Relaxed crystal structures

Pb2Mn2CrO9 (P-1), relaxed in r2SCAN+U:
{"group": "P-1", "cell": {"a": 5.018, "b": 7.582, "c": 10.391, "alpha": 91.49, "beta": 98.96, "gamma": 109.28}, "sites": [["Pb", "2i", -0.0114, 0.1072, 0.3231], ["Pb", "2i", 0.4004, 0.4626, 0.7613], ["Mn", "2i", 0.0983, 0.6955, -0.0015], ["Mn", "2i", 0.3034, 0.1055, 0.0065], ["Cr", "2i", 0.3115, 0.7348, 0.4511], ["O", "2i", 0.0509, 0.8268, 0.4353], ["O", "2i", 0.0548, 0.9066, 0.0958], ["O", "2i", 0.0792, 0.4859, 0.8963], ["O", "2i", 0.1906, 0.5146, 0.3946], ["O", "2i", 0.2412, 0.2867, 0.1091], ["O", "2i", 0.3295, 0.8904, 0.9028], ["O", "2i", 0.4528, 0.1525, 0.6347], ["O", "2i", 0.4546, 0.7618, 0.6088], ["O", "2i", 0.4677, 0.7283, 0.0897]]}

Pb3Mn5V2O16 (P-3m1), relaxed in r2SCAN+U:
{"group": "P-3m1", "cell": {"a": 5.732, "c": 11.391}, "sites": [["Pb", "1a", 0, 0, 0], ["Pb", "2d", "1/3", "2/3", 0.2354], ["Mn", "2c", 0, 0, 0.3091], ["Mn", "3f", 0.5, 0, 0.5], ["V", "2d", "1/3", "2/3", 0.8628], ["O", "2d", "1/3", "2/3", 0.0088], ["O", "2d", "1/3", "2/3", 0.5844], ["O", "6i", 0.1664, 0.8336, 0.8168], ["O", "6i", 0.1773, 0.8227, 0.4071]]}
